Relaxed point defects in Sr4Sb2O (I4mm)

Each is one defect in a periodic cell, named by the atoms that it adds and removes. Nearby atoms may have rearranged, and its site needn't be the most stable one. Unless it was free, the lattice is the bulk crystal's, which may come from another functional.

One interstitial H atom (HO8Sb16Sr32, charge +1), loosely relaxed in r2SCAN:
57
Lattice="-9.9496 0 0 0 -9.9496 0 -4.9748 -4.9748 17.3637" pbc="T T T"
Sr -2.5 -9.946 -0.001
Sr -4.984 -7.459 0.008
Sr -7.467 -4.975 0.003
Sr -2.497 -4.976 0.009
Sr -4.984 -2.488 0.005
O -4.981 -9.948 0.113
O -9.955 -4.973 0.109
O -4.982 -4.973 0.191
Sb -7.487 -7.481 2.398
Sb -2.466 -7.481 2.396
Sb -7.487 -2.465 2.395
Sb -2.466 -2.465 2.392
Sr -4.979 -9.947 2.871
Sr -9.952 -4.977 2.875
Sr -4.979 -4.977 2.863
Sr -9.95 -9.945 3.05
Sr -7.463 -7.459 5.662
Sr -2.5 -7.46 5.661
Sr -7.463 -2.489 5.665
Sr -2.5 -2.491 5.665
Sb -9.957 -9.95 6.345
Sb -4.978 -9.948 6.299
Sb -9.958 -4.977 6.301
Sb -4.97 -4.977 6.316
Sr -9.952 -12.441 8.722
Sr -4.981 -12.408 8.702
Sr -12.44 -9.952 8.71
Sr -7.464 -9.952 8.705
Sr -9.951 -7.465 8.72
Sr -4.98 -7.497 8.703
Sr -12.413 -4.978 8.686
Sr -7.485 -4.977 8.663
O -12.45 -12.452 8.925
O -7.459 -12.447 8.897
O -12.448 -7.454 8.918
O -7.457 -7.458 8.887
Sb -9.951 -9.951 11.084
Sb -4.963 -9.951 11.091
Sb -9.91 -4.978 11.095
Sb -5.071 -4.979 11.147
H -3.311 -4.985 11.21
Sr -12.386 -12.356 11.599
Sr -7.499 -12.339 11.601
Sr -7.499 -7.563 11.591
Sr -12.381 -7.545 11.597
Sr -9.964 -9.949 14.418
Sr -4.979 -9.949 14.419
Sr -9.953 -4.973 14.409
Sr -4.992 -4.972 14.573
Sb -12.421 -12.416 14.96
Sb -7.498 -12.41 14.973
Sb -12.423 -7.479 14.963
Sb -7.494 -7.485 14.974
O -4.983 -4.973 17.147
Sr -4.981 -12.429 17.358
Sr -4.979 -7.466 17.354
Sr -12.438 -4.972 17.351

One interstitial H atom (HO8Sb16Sr32, charge -1), relaxed in r2SCAN:
57
Lattice="-9.9496 0 0 0 -9.9496 0 -4.9748 -4.9748 17.3637" pbc="T T T"
O -9.959 -4.976 0.038
Sr -7.461 -4.976 0.117
O -4.958 -4.976 0.071
Sb -2.48 -7.562 2.269
Sb -2.48 -2.392 2.268
Sb -7.461 -7.477 2.393
Sb -7.46 -2.475 2.393
Sr -9.959 -9.955 2.891
Sr -4.957 -9.948 2.885
Sr -10.203 -4.976 2.98
Sr -4.718 -4.976 2.967
H -2.486 -4.977 4.296
Sr -2.486 -7.162 5.532
Sr -2.491 -2.788 5.532
Sr -7.458 -7.456 5.684
Sr -7.464 -2.491 5.685
Sb -4.98 -9.951 6.28
Sb -9.946 -9.949 6.281
Sb -9.862 -4.972 6.384
Sb -5.062 -4.976 6.382
Sr -2.487 -9.951 8.616
Sr -9.955 -12.429 8.713
Sr -4.967 -12.43 8.712
Sr -7.46 -9.95 8.702
Sr -9.955 -7.472 8.712
Sr -4.966 -7.472 8.711
Sr -12.435 -4.975 8.79
Sr -7.46 -4.976 8.783
O -12.435 -12.44 8.945
O -7.461 -12.426 8.906
O -12.435 -7.46 8.946
O -7.461 -7.474 8.908
Sb -9.954 -9.95 11.078
Sb -4.966 -9.95 11.082
Sb -9.949 -4.975 11.111
Sb -4.969 -4.974 11.113
Sr -12.435 -12.411 11.556
Sr -7.459 -12.424 11.559
Sr -12.434 -7.489 11.556
Sr -7.458 -7.477 11.559
Sr -9.977 -9.95 14.388
Sr -4.946 -9.949 14.401
Sr -9.971 -4.976 14.417
Sr -4.953 -4.975 14.423
Sb -7.464 -12.424 14.941
Sb -7.463 -7.48 14.94
Sb -12.434 -12.419 14.975
Sb -12.434 -7.483 14.975
Sr -7.459 -9.951 17.286
O -9.959 -4.976 17.338
Sr -7.46 -4.976 17.275
O -4.961 -4.976 17.318
Sr -14.911 -12.432 17.356
Sr -9.959 -12.431 17.359
Sr -14.911 -7.47 17.356
Sr -9.959 -7.47 17.36
Sr -12.435 -4.976 17.356

One interstitial H atom (HO8Sb16Sr32, atomic moments summing to 0.4 μB), relaxed in r2SCAN:
57
Lattice="-9.9496 0 0 0 -9.9496 0 -4.9748 -4.9748 17.3637" pbc="T T T"
Sr -2.504 -9.95 0.015
Sr -4.988 -7.458 0.034
Sr -0.012 -7.458 0.006
Sr -7.472 -4.975 0.031
Sr -2.503 -4.975 0.031
Sr -4.988 -2.492 0.033
Sr -0.013 -2.491 0.006
Sr -7.472 0 0.001
O -4.987 -9.95 0.134
O -9.959 -4.974 0.138
O -4.989 -4.975 0.272
Sb -7.499 -7.484 2.412
Sb -2.472 -7.485 2.403
Sb -7.497 -2.464 2.412
Sb -2.476 -2.467 2.402
Sr -4.99 -9.95 2.895
Sr -9.959 -4.974 2.893
Sr -4.988 -4.975 2.88
Sr -9.957 -9.95 3.028
Sr -2.509 -7.452 5.707
Sr -7.468 -2.494 5.75
Sr -2.51 -2.497 5.71
Sr -7.469 -7.455 5.751
Sb -4.968 -9.951 6.297
Sb -9.985 -9.949 6.337
Sb -9.984 -4.976 6.296
Sb -4.964 -4.976 6.297
O -7.469 -12.433 8.725
Sr -4.988 -12.423 8.691
Sr -12.45 -9.951 8.747
Sr -7.475 -9.95 8.687
Sr -9.96 -7.454 8.708
O -7.47 -7.467 8.729
Sr -4.989 -7.48 8.689
Sr -12.448 -4.977 8.743
Sr -7.47 -4.975 8.663
Sr -9.958 -2.497 8.705
O -12.452 -12.447 8.884
O -12.455 -7.456 8.887
Sb -4.992 -9.955 11.083
Sb -9.952 -9.947 11.067
H -12.832 -4.971 11.117
Sb -9.831 -4.977 11.094
Sb -5.128 -4.979 11.123
Sr -12.429 -12.512 11.578
Sr -7.486 -12.403 11.604
Sr -7.477 -7.497 11.603
Sr -12.439 -7.388 11.58
Sr -9.978 -9.947 14.341
Sr -4.976 -9.951 14.385
Sr -9.943 -4.976 14.398
Sr -5.011 -4.973 14.533
Sb -12.425 -12.42 14.977
Sb -7.503 -12.409 14.99
Sb -12.428 -7.476 14.977
Sb -7.501 -7.491 14.99
O -4.99 -4.974 17.18
